Relaxed point defects in HfTaC (Pnma)

Each is one defect in a periodic cell, named by the atoms that it adds and removes. Nearby atoms may have rearranged, and its site needn't be the most stable one. Unless it was free, the lattice is the bulk crystal's, which may come from another functional.

O in place of one C atom (C23Hf24OTa24), relaxed in r2SCAN:
72
Lattice="0 0 -10.1753 0 9.6645 5.0876 10.9299 0 0" pbc="T T T"
Hf 2.346 0.807 -9.064
Ta 10.561 2.414 -8.902
Hf 7.793 0.807 -8.741
O 4.17 0.807 -7.708
C 4.16 4.022 -7.742
C 6.759 2.413 -7.514
Hf 3.128 2.412 -6.515
Hf 3.134 5.631 -6.525
Ta 0.39 0.807 -6.375
Ta 0.366 4.032 -6.359
Ta 5.826 4.028 -6.355
Ta 0.363 7.255 -6.354
Ta 5.827 7.256 -6.35
Ta 5.889 0.807 -6.299
Hf 8.599 2.408 -6.196
Hf 8.6 5.637 -6.197
C 1.316 2.426 -5.206
C 1.311 5.647 -5.201
C 1.302 8.872 -5.196
C 9.648 0.807 -4.972
C 9.627 4.027 -4.97
C 9.622 7.25 -4.972
Hf 2.344 0.807 -3.982
Hf 2.342 4.033 -3.98
Hf 2.33 7.266 -3.972
Ta 5.119 8.813 -3.86
Ta 5.105 2.417 -3.821
Ta 10.579 2.417 -3.822
Ta 5.108 5.645 -3.812
Ta 10.572 5.643 -3.812
Ta 10.561 8.865 -3.814
Hf 7.798 0.807 -3.667
Hf 7.799 4.032 -3.653
Hf 7.79 7.256 -3.656
C 4.161 0.807 -2.658
C 4.158 4.028 -2.655
C 4.16 7.257 -2.655
C 6.773 2.418 -2.433
C 6.777 5.643 -2.429
C 6.759 8.866 -2.426
Hf 3.141 2.414 -1.423
Hf 3.134 5.648 -1.437
Hf 3.128 8.867 -1.427
Ta 0.361 0.807 -1.275
Ta 5.832 0.807 -1.266
Ta 0.363 4.025 -1.266
Ta 5.827 4.024 -1.263
Ta 0.367 7.247 -1.271
Ta 5.826 7.251 -1.267
Hf 8.594 2.417 -1.109
Hf 8.599 5.642 -1.109
Hf 8.599 8.872 -1.108
C 1.302 2.407 -0.108
C 1.311 5.632 -0.113
C 1.316 8.853 -0.118
C 9.622 0.807 0.114
C 9.622 4.029 0.116
C 9.627 7.252 0.117
Hf 2.33 4.013 1.116
Hf 2.342 7.246 1.107
Ta 5.119 2.466 1.228
Ta 5.108 5.634 1.276
Ta 10.572 5.636 1.276
Ta 5.105 8.862 1.267
Ta 10.579 8.863 1.266
Hf 7.79 4.023 1.433
Hf 7.798 7.247 1.434
C 4.158 7.251 2.433
C 6.777 5.636 2.658
C 6.773 8.861 2.655
Hf 3.141 8.865 3.665
Hf 8.594 8.863 3.978
